Relaxed structures: I4/mmm TiGa3(101) on Cmcm FeAl6(001)

4 cells of TiGa3(101) on 3 of FeAl6(001), with [010] along [100]; the film is strained by +1.1% and −1.8% in the plane and +0.6% along its normal. The learned potential PET-MAD placed the film on the substrate, for up to three pairs of terminations. DFT then relaxed up to 6 Å on each side of the interface, with the rest of the substrate held and the rest of the film rigid, and the same atoms of each slab alone.

The interface (54 Al, 9 Fe, 48 Ga and 16 Ti atoms), relaxed in r2SCAN+rVV10:
127
Lattice="5.5664 4.8275 0 -9.0632 4.8275 0 0 0 40.32" pbc="T T F"
Al -5.45 3.994 7.332
Al -0.574 3.994 7.332
Al 4.303 3.994 7.332
Al -8.075 5.248 7.434
Al -3.199 5.248 7.434
Al 1.678 5.248 7.434
Al -1.614 1.711 8.053
Al -5.801 6.539 8.053
Al -0.924 6.539 8.053
Al -4.091 2.494 9.358
Al 0.786 2.494 9.358
Al -3.401 7.321 9.358
Fe -0.253 0.156 9.576
Fe -4.44 4.984 9.576
Fe 0.437 4.984 9.576
Al -6.918 4.25 9.692
Al -2.041 4.25 9.692
Al 2.836 4.25 9.692
Al -1.574 1.7 10.763
Al -5.76 6.528 10.763
Al -0.884 6.528 10.763
Al 0.875 0.909 11.704
Al -5.143 3.935 11.696
Al -0.266 3.935 11.696
Al -3.312 5.737 11.704
Al 1.565 5.737 11.704
Al -4.453 8.762 11.696
Al -2.71 3.125 12.554
Al 2.167 3.125 12.554
Al -2.02 7.952 12.554
Al -0.207 2.285 13.867
Fe -4.027 4.643 13.867
Fe 0.85 4.643 13.867
Al -6.42 5.356 13.867
Al -1.543 5.356 13.867
Al 3.334 5.356 13.867
Al -4.394 7.113 13.867
Al 0.483 7.113 13.867
Fe -3.337 9.471 13.867
Al -1.981 7.941 15.066
Al -2.676 3.093 15.164
Al 2.153 3.171 15.168
Al 0.97 0.871 16.053
Al -5.106 3.88 16.142
Al -0.297 3.912 16.087
Al -3.171 5.663 16.096
Al 1.678 5.703 16.097
Al -4.449 8.76 16.072
Al -5.603 6.427 16.583
Al -0.726 6.386 16.611
Al -1.447 1.6 16.856
Al -2.14 8.213 17.604
Al -2.618 3.549 18.091
Fe -4.393 5.095 18.182
Fe 0.349 5.118 18.19
Fe -0.137 0.175 18.276
Al 0.707 2.69 18.321
Al 2.755 4.444 18.271
Al -6.766 5.495 18.749
Al -4.422 7.503 18.698
Al -5.28 2.889 18.906
Al -2.119 5.903 19.013
Al -1.448 1.636 19.634
Ga -0.562 3.947 20.191
Ga 1.734 5.866 20.166
Ga -2.43 8.455 20.263
Ga -5.072 5.905 20.473
Ti 1.026 1.477 21.045
Ti -3.336 3.863 20.965
Ti 3.974 4.024 21.041
Ti -0.609 6.382 21.197
Ga -6.068 4.161 21.98
Ga 1.267 4.179 22.017
Ga -3.222 6.618 21.998
Ga -1.559 1.815 22.142
Ga -1.473 4.525 22.81
Ga 1.324 6.947 22.817
Ga -6.031 6.97 22.758
Ga -3.202 9.329 22.832
Ga 0.365 2.433 23.736
Ga 3.118 4.822 23.734
Ga -4.191 4.854 23.73
Ga -1.406 7.275 23.759
Ti -2.374 2.765 24.57
Ti -6.898 5.196 24.571
Ti 0.396 5.189 24.586
Ti -4.146 7.581 24.573
Ga -0.545 0.653 25.443
Ga -5.076 3.082 25.451
Ga 2.232 3.076 25.455
Ga -2.306 5.492 25.453
Ga -0.476 3.382 26.311
Ga -5.007 5.796 26.311
Ga 2.308 5.796 26.311
Ga -2.224 8.209 26.311
Ga 1.339 1.294 27.179
Ga -3.193 3.708 27.179
Ga 4.122 3.708 27.179
Ga -0.41 6.122 27.179
Ti -1.376 1.611 28.046
Ti -5.908 4.025 28.046
Ti 1.407 4.025 28.046
Ti -3.125 6.439 28.046
Ga -1.3 4.337 28.903
Ga -5.832 6.751 28.903
Ga 1.483 6.751 28.903
Ga -3.048 9.164 28.903
Ga 0.538 2.218 29.771
Ga -3.994 4.632 29.771
Ga 3.321 4.632 29.771
Ga -1.21 7.045 29.771
Ga -2.176 2.538 30.567
Ga -6.708 4.952 30.567
Ga 0.607 4.952 30.567
Ga -3.924 7.366 30.567
Ti -0.363 0.442 31.528
Ti -4.895 2.856 31.528
Ti 2.42 2.856 31.528
Ti -2.111 5.269 31.528
Ga -0.177 3.043 32.431
Ga -4.709 5.456 32.431
Ga 2.606 5.456 32.431
Ga -1.925 7.87 32.431
Ga -2.646 3.083 33.079
Ga -7.178 5.497 33.079
Ga 0.137 5.497 33.079
Ga -4.395 7.91 33.079

The strained slab of I4/mmm TiGa3(101) alone (48 Ga and 16 Ti atoms), relaxed in r2SCAN+rVV10:
64
Lattice="5.5664 4.8275 0 -9.0632 4.8275 0 0 0 25.92" pbc="T T F"
Ga -0.804 3.757 6.529
Ga -5.336 6.171 6.529
Ga 1.979 6.171 6.529
Ga -2.553 8.584 6.529
Ti 1.174 1.475 7.419
Ti -3.358 3.889 7.419
Ti 3.957 3.889 7.419
Ti -0.575 6.303 7.419
Ga -1.488 1.747 8.01
Ga -6.02 4.16 8.01
Ga 1.295 4.16 8.01
Ga -3.237 6.574 8.01
Ga -1.383 4.424 9.09
Ga -5.914 6.837 9.09
Ga 1.4 6.837 9.09
Ga -3.131 9.251 9.09
Ga 0.367 2.396 9.922
Ga -4.165 4.809 9.922
Ga 3.15 4.81 9.922
Ga -1.382 7.223 9.922
Ti -2.34 2.721 10.856
Ti -6.872 5.135 10.856
Ti 0.443 5.135 10.856
Ti -4.088 7.549 10.856
Ga -0.548 0.652 11.684
Ga -5.079 3.066 11.684
Ga 2.236 3.066 11.684
Ga -2.296 5.48 11.684
Ga -0.456 3.359 12.578
Ga -4.988 5.773 12.578
Ga 2.327 5.773 12.578
Ga -2.205 8.187 12.578
Ga 1.358 1.272 13.445
Ga -3.174 3.685 13.445
Ga 4.141 3.685 13.445
Ga -0.391 6.099 13.445
Ti -1.357 1.588 14.313
Ti -5.889 4.002 14.313
Ti 1.426 4.002 14.313
Ti -3.105 6.416 14.313
Ga -1.28 4.314 15.17
Ga -5.812 6.728 15.17
Ga 1.503 6.728 15.17
Ga -3.029 9.142 15.17
Ga 0.557 2.195 16.037
Ga -3.974 4.609 16.037
Ga 3.34 4.609 16.037
Ga -1.191 7.023 16.037
Ga -2.157 2.515 16.833
Ga -6.688 4.929 16.833
Ga 0.626 4.929 16.833
Ga -3.905 7.343 16.833
Ti -0.344 0.419 17.794
Ti -4.875 2.833 17.794
Ti 2.439 2.833 17.794
Ti -2.092 5.247 17.794
Ga -0.158 3.02 18.697
Ga -4.689 5.434 18.697
Ga 2.626 5.434 18.697
Ga -1.906 7.847 18.697
Ga -2.627 3.06 19.345
Ga -7.159 5.474 19.345
Ga 0.156 5.474 19.345
Ga -4.375 7.888 19.345

The interface (54 Al, 9 Fe, 48 Ga and 16 Ti atoms), relaxed in r2SCAN+rVV10:
127
Lattice="5.5664 4.8275 0 -9.0632 4.8275 0 0 0 40.32" pbc="T T F"
Al -4.126 2.541 7.37
Al 0.75 2.541 7.37
Al -6.812 4.451 7.369
Al -1.936 4.451 7.369
Al 2.941 4.451 7.369
Al -3.436 7.369 7.37
Fe -0.136 0.156 7.625
Fe -4.322 4.984 7.625
Fe 0.554 4.984 7.625
Al -1.549 1.791 8.479
Al -5.736 6.618 8.479
Al -0.859 6.618 8.479
Al 0.926 0.887 9.615
Al -5.197 4.034 9.615
Al -0.321 4.034 9.615
Al 4.556 4.034 9.615
Al -3.261 5.714 9.615
Al 1.616 5.714 9.615
Al -2.72 3.136 10.389
Al 2.156 3.136 10.389
Al -2.031 7.963 10.389
Al -0.215 2.293 11.75
Fe -4.029 4.644 11.784
Fe 0.848 4.644 11.784
Al -6.43 5.366 11.75
Al -1.554 5.366 11.75
Al 3.323 5.366 11.75
Al -4.402 7.121 11.75
Al 0.474 7.121 11.75
Fe -3.339 9.472 11.784
Al -2.71 3.125 13.055
Al 2.167 3.125 13.055
Al -2.02 7.952 13.055
Al -0.321 4.041 13.909
Al -5.226 4.055 13.939
Al -3.279 5.747 13.938
Al 1.606 5.714 13.909
Al -7.988 5.59 13.951
Al -4.406 8.691 13.952
Al -1.393 1.602 14.527
Al -0.874 6.626 14.933
Al -5.724 6.595 15.014
Al 0.876 2.569 15.949
Al 2.892 4.322 15.943
Al -4.053 2.581 16.006
Al -1.986 4.374 15.992
Fe -4.339 5 16.038
Fe -0.178 0.201 16.092
Fe 0.484 5.062 16.138
Al -6.768 4.276 16.366
Al -3.283 7.305 16.366
Al -1.61 1.859 17.051
Al -0.842 6.593 17.721
Al -5.385 6.206 17.826
Al 0.863 1.036 18.198
Al -0.414 3.91 18.159
Al 4.407 4.118 18.193
Al 1.759 5.783 18.161
Al -3.637 4.185 18.281
Al 2.008 3.3 18.678
Al -6.35 4.072 19.221
Al -3.145 6.863 19.228
Al -1.991 2.293 19.537
Ga -1.579 4.838 20.197
Ga 0.991 7.061 20.193
Ga -3.279 9.39 20.324
Ga -5.929 6.817 20.44
Ti 0.367 2.516 20.912
Ti 3.014 4.832 20.903
Ti -4.239 4.89 20.99
Ti -1.448 7.295 21.269
Ga 0.382 5.191 21.896
Ga -2.439 2.826 21.993
Ga -6.945 5.134 21.996
Ga -4.103 7.598 21.995
Ga -0.631 0.726 22.728
Ga -5.108 3.143 22.849
Ga 2.156 3.147 22.788
Ga -2.387 5.508 22.851
Ga 2.259 5.814 23.649
Ga -0.497 3.413 23.651
Ga -5.071 5.848 23.711
Ga -2.278 8.249 23.749
Ti 1.286 1.329 24.526
Ti 4.074 3.749 24.528
Ti -0.453 6.15 24.525
Ti -3.225 3.722 24.555
Ga -1.408 1.639 25.384
Ga -5.932 4.062 25.431
Ga 1.379 4.051 25.406
Ga -3.164 6.46 25.432
Ga -1.335 4.358 26.269
Ga -5.867 6.772 26.269
Ga 1.448 6.772 26.269
Ga -3.083 9.185 26.269
Ga 0.479 2.27 27.137
Ga -4.052 4.684 27.137
Ga 3.262 4.684 27.137
Ga -1.269 7.098 27.137
Ti -2.236 2.587 28.004
Ti -6.768 5.001 28.004
Ti 0.547 5.001 28.004
Ti -3.984 7.414 28.004
Ga -0.411 0.485 28.861
Ga -4.942 2.899 28.861
Ga 2.372 2.899 28.861
Ga -2.159 5.313 28.861
Ga -0.322 3.194 29.729
Ga -4.853 5.607 29.729
Ga 2.462 5.608 29.729
Ga -2.07 8.021 29.729
Ga -3.035 3.514 30.524
Ga -7.567 5.928 30.524
Ga -0.252 5.928 30.524
Ga -4.784 8.341 30.524
Ti -1.222 1.418 31.485
Ti -5.754 3.832 31.485
Ti 1.561 3.832 31.485
Ti -2.971 6.245 31.485
Ga -1.037 4.018 32.389
Ga -5.568 6.432 32.389
Ga 1.747 6.432 32.389
Ga -2.785 8.846 32.389
Ga 1.026 1.645 33.036
Ga -3.506 4.059 33.036
Ga 3.809 4.059 33.036
Ga -0.723 6.473 33.036

The interface (54 Al, 9 Fe, 48 Ga and 16 Ti atoms), relaxed in r2SCAN+rVV10:
127
Lattice="5.5664 4.8275 0 -9.0632 4.8275 0 0 0 40.32" pbc="T T F"
Al -1.459 1.676 7.021
Al -5.646 6.504 7.021
Al -0.769 6.504 7.021
Al -3.962 2.514 8.196
Al 0.915 2.515 8.196
Al -6.809 4.271 8.204
Al -1.933 4.271 8.204
Al 2.944 4.271 8.204
Al -3.272 7.342 8.196
Fe -0.169 0.196 8.406
Fe -4.356 5.023 8.406
Fe 0.521 5.023 8.406
Al -1.476 1.702 9.64
Al -5.663 6.529 9.64
Al -0.787 6.529 9.64
Al 0.969 0.858 10.453
Al -5.172 3.987 10.454
Al -0.295 3.987 10.454
Al 4.581 3.987 10.454
Al -3.217 5.686 10.453
Al 1.659 5.686 10.453
Al -2.723 3.139 11.299
Al 2.154 3.139 11.299
Al -2.033 7.967 11.299
Al -0.207 2.285 12.617
Fe -4.027 4.643 12.617
Fe 0.85 4.643 12.617
Al -6.42 5.356 12.617
Al -1.543 5.356 12.617
Al 3.334 5.356 12.617
Al -4.394 7.113 12.617
Al 0.483 7.113 12.617
Fe -3.337 9.471 12.617
Al -2.71 3.125 13.93
Al 2.167 3.125 13.93
Al -2.02 7.952 13.93
Al -0.255 3.942 14.719
Al 0.904 0.89 14.788
Al -5.169 4.013 14.758
Al -3.323 5.748 14.766
Al 1.693 5.652 14.785
Al 4.54 3.969 14.854
Al -0.804 6.481 15.524
Al -1.552 1.698 15.791
Al -5.857 6.61 16.06
Al -1.962 4.284 16.626
Al -6.91 4.152 16.711
Al -4.122 2.526 16.873
Al 0.732 2.682 16.911
Fe 0.483 5.07 16.92
Al -3.421 7.333 16.936
Fe -0.152 0.202 17.026
Fe -4.373 4.951 16.954
Al 2.878 4.372 17.147
Al -1.132 6.425 18.16
Al -1.422 1.581 18.627
Al -7.556 5.894 18.776
Al -3.058 4.033 18.898
Al -5.689 3.88 19.039
Al -4.897 6.393 19.023
Al -0.335 4.082 19.091
Al 1.402 6.076 19.218
Al -3.609 8.759 19.287
Ga 3.104 4.601 20.579
Ga -1.605 7.096 20.576
Ga 0.365 2.294 20.738
Ga -4.198 4.798 20.967
Ti -2.389 2.634 21.165
Ti -6.931 5.037 21.323
Ti -4.162 7.432 21.531
Ti 0.444 4.998 21.551
Ga -5.121 2.832 22.235
Ga -0.552 0.467 22.267
Ga 2.255 2.923 22.316
Ga -2.218 5.346 22.365
Ga 2.375 5.699 23.134
Ga -0.568 3.216 23.166
Ga -5.124 5.692 23.246
Ga -2.225 8.098 23.175
Ga 1.285 1.156 24.07
Ga -3.256 3.574 24.056
Ga 4.102 3.575 24.082
Ga -0.392 5.982 24.099
Ti -5.929 3.876 24.944
Ti 1.377 3.903 24.89
Ti -3.151 6.302 24.916
Ti -1.391 1.47 24.967
Ga -1.331 4.197 25.786
Ga -5.867 6.626 25.81
Ga 1.476 6.622 25.793
Ga -3.069 9.031 25.786
Ga 0.498 2.096 26.661
Ga -4.034 4.51 26.661
Ga 3.281 4.51 26.661
Ga -1.25 6.924 26.661
Ga -2.219 2.422 27.528
Ga -6.751 4.836 27.528
Ga 0.564 4.836 27.528
Ga -3.968 7.25 27.528
Ti -0.403 0.325 28.396
Ti -4.934 2.739 28.396
Ti 2.381 2.739 28.396
Ti -2.151 5.153 28.396
Ga -0.326 3.051 29.253
Ga -4.858 5.465 29.253
Ga 2.457 5.465 29.253
Ga -2.075 7.878 29.253
Ga -3.02 3.346 30.12
Ga -7.552 5.76 30.12
Ga -0.237 5.76 30.12
Ga -4.768 8.173 30.12
Ga -1.202 1.252 30.916
Ga -5.734 3.666 30.916
Ga 1.581 3.666 30.916
Ga -2.951 6.08 30.916
Ti -1.138 3.984 31.877
Ti -5.669 6.397 31.877
Ti 1.646 6.397 31.877
Ti -2.886 8.811 31.877
Ga 0.797 1.757 32.781
Ga -3.735 4.17 32.781
Ga 3.58 4.17 32.781
Ga -0.952 6.584 32.781
Ga -1.673 1.797 33.428
Ga -6.204 4.211 33.428
Ga 1.111 4.211 33.428
Ga -3.421 6.625 33.428
